Relaxed structures from a DFT study of perovskite SrHfO3 with 1 Al for Hf and 1 interstitial H in 8 formula units; lowest arrangement found, stress-free

They can include metastable forms, forms that only their symmetry keeps from distorting, and reference structures, such as a clean host or a free molecule. Many lattices were held, and may come from another functional. Learned potentials proposed many of the starting structures, and made any amorphous part.

A crystal, started in the perovskite structure (1 Al, 1 H, 7 Hf, 24 O and 8 Sr atoms), loosely relaxed in PBEsol with the lattice free:
41
Lattice="8.1143 -0.0077 -0.0302 -0.0076 8.1013 0.026 -0.0302 0.026 8.077" pbc="T T T"
Sr 0.069 0.149 0.033
O 2.424 5.886 0.013
Sr 0.049 4.097 0.122
O 0.017 6.325 1.613
O 5.754 0.004 1.692
O 2.394 0.006 1.835
O 4.067 2.436 1.832
Hf 2.06 2.032 2.043
Hf 6.089 2.033 2.015
Hf 2.035 6.076 2.017
Hf 6.108 6.066 1.99
O 0.019 1.665 2.231
O 1.694 4.055 2.238
O 6.468 4.05 2.298
O 4.07 5.833 2.407
Sr 4.085 7.945 3.845
O 5.776 1.718 4.034
Sr 3.985 3.987 4.019
O 1.685 6.279 4.048
O 6.43 6.407 4.025
Sr 0.1 0.112 4.194
O 2.377 1.854 4.162
Sr 0.059 4.19 4.172
H 3.65 1.798 5.253
O 5.838 4.06 5.716
O 0.046 2.22 5.803
O 4.039 6.35 5.756
O 2.183 4.004 5.921
Hf 6.179 2.056 6.018
Al 1.864 2.08 6.14
Hf 2.009 6.112 6.079
Hf 6.075 6.097 6.051
O 3.953 1.869 6.217
O 1.776 0.096 6.262
O 6.289 0.029 6.363
O -0.018 5.834 6.367
Sr 3.972 3.957 7.893
O 1.784 2.226 8.04
O 6.254 2.358 8.043
Sr 3.989 8.033 7.955
O 5.706 5.777 8.061

A crystal, started in the perovskite structure (1 Al, 1 H, 7 Hf, 24 O and 8 Sr atoms), relaxed in PBEsol with the lattice free:
41
Lattice="8.0264 0.0015 -0.0103 0.0016 8.156 0.003 -0.0103 0.003 8.0771" pbc="T T T"
Sr 4.156 0.153 0.047
Sr 4.068 4.038 0.032
O 5.635 6.036 -0.004
O 2.532 6.41 0.017
Sr 7.93 0.116 0.094
O 6.145 2.051 0.056
Sr 7.936 4.046 0.062
O 0.035 6.144 1.546
O 2.057 4.089 1.691
O 4.1 2.03 1.9
O 6.02 0.038 1.98
Hf 2.04 2.038 1.996
Al 6.021 2.03 1.991
Hf 2.042 6.133 1.957
Hf 6.05 6.106 2.024
O 7.973 2.027 2.095
O 6.042 4.016 2.065
O 2.017 8.149 2.38
O 4.028 6.081 2.554
Sr 7.976 0.209 3.925
Sr 4.143 3.911 3.93
Sr 4.105 0.069 3.954
O 5.932 1.999 3.963
O 2.099 2.397 4.029
Sr 7.881 3.739 3.963
O 1.326 5.882 4.049
O 6.69 6.151 4.031
H 0.315 6.016 4.077
O 4.025 5.816 5.577
O 2.306 8.156 5.712
O 0.007 1.756 5.889
O 6.342 4.071 6.004
Hf 6.052 6.111 6.045
Hf 2.022 2.043 6.065
Hf 6.019 2.031 6.071
Hf 2.039 6.14 6.135
O 5.709 8.146 6.069
O 4.025 2.372 6.191
O 1.777 4.091 6.436
O 0.027 6.415 6.518
O 1.915 1.638 8.073

A crystal, started in the perovskite structure (1 Al, 1 H, 7 Hf, 24 O and 8 Sr atoms), relaxed in r2SCAN+rVV10 with the lattice free:
41
Lattice="8.0344 0.0035 -0.0097 0.0036 8.1576 0.0059 -0.0097 0.0059 8.0863" pbc="T T T"
O 1.947 1.656 -0.002
Sr 4.087 4.027 0.036
O 5.649 6.051 -0.002
O 2.529 6.41 0.017
Sr 7.94 0.117 0.093
Sr 4.163 0.154 0.054
O 6.121 2.054 0.061
Sr 7.943 4.029 0.066
O 0.037 6.13 1.565
O 2.069 4.089 1.711
O 4.105 2.022 1.93
O 6.035 0.045 1.985
Hf 2.039 2.036 2.002
Al 6.024 2.032 1.996
Hf 2.048 6.134 1.953
Hf 6.056 6.111 2.028
O 7.975 2.04 2.077
O 6.037 4.016 2.061
O 2.006 8.149 2.372
O 4.031 6.095 2.54
Sr 7.974 0.212 3.943
Sr 4.135 3.922 3.934
Sr 4.112 0.075 3.962
O 5.958 2.006 3.967
O 2.076 2.385 4.035
Sr 7.885 3.757 3.961
O 6.66 6.154 4.036
O 1.37 5.876 4.055
H 0.389 6.018 4.088
O 4.029 5.832 5.591
O 2.296 8.16 5.727
O 0.004 1.766 5.932
O 6.336 4.077 6.022
Hf 2.022 2.047 6.072
Hf 6.022 2.037 6.078
Hf 2.048 6.144 6.15
Hf 6.059 6.118 6.052
O 5.73 8.154 6.075
O 4.027 2.363 6.172
O 1.785 4.096 6.433
O 0.031 6.417 6.505

A crystal, started in the perovskite structure (1 Al, 1 H, 7 Hf, 24 O and 8 Sr atoms), relaxed in LDA with the lattice free:
41
Lattice="7.9582 0.0035 -0.0132 0.0036 8.086 0.0064 -0.0133 0.0063 7.9992" pbc="T T T"
Sr 4.122 0.153 0.047
Sr 4.026 4.013 0.028
O 5.578 5.983 -0.003
O 2.523 6.359 0.018
Sr 7.862 0.123 0.093
O 6.089 2.036 0.058
Sr 7.862 4.02 0.064
O 0.035 6.097 1.522
O 2.037 4.056 1.66
O 4.069 2.018 1.885
Hf 2.025 6.082 1.949
O 5.967 0.042 1.96
Hf 2.024 2.022 1.974
Al 5.972 2.015 1.972
O 5.996 3.981 2.048
Hf 5.998 6.056 2.006
O 7.905 2.009 2.066
O 2.006 8.081 2.378
O 3.997 6.028 2.548
Sr 4.076 0.076 3.907
Sr 7.924 0.208 3.888
O 5.887 1.982 3.92
Sr 7.82 3.707 3.926
Sr 4.11 3.872 3.889
O 2.075 2.395 3.989
O 1.293 5.833 4.012
H 0.267 5.964 4.038
O 6.662 6.1 3.993
O 3.991 5.752 5.517
O 2.297 8.089 5.64
O 0.007 1.723 5.839
O 6.308 4.04 5.943
Hf 2.005 2.029 6.007
Hf 5.967 2.017 6.011
Hf 5.997 6.063 5.987
O 5.637 8.08 6.01
O 3.99 2.384 6.123
Hf 2.019 6.091 6.069
O 1.746 4.058 6.389
O 0.024 6.378 6.466
O 1.911 1.597 7.994
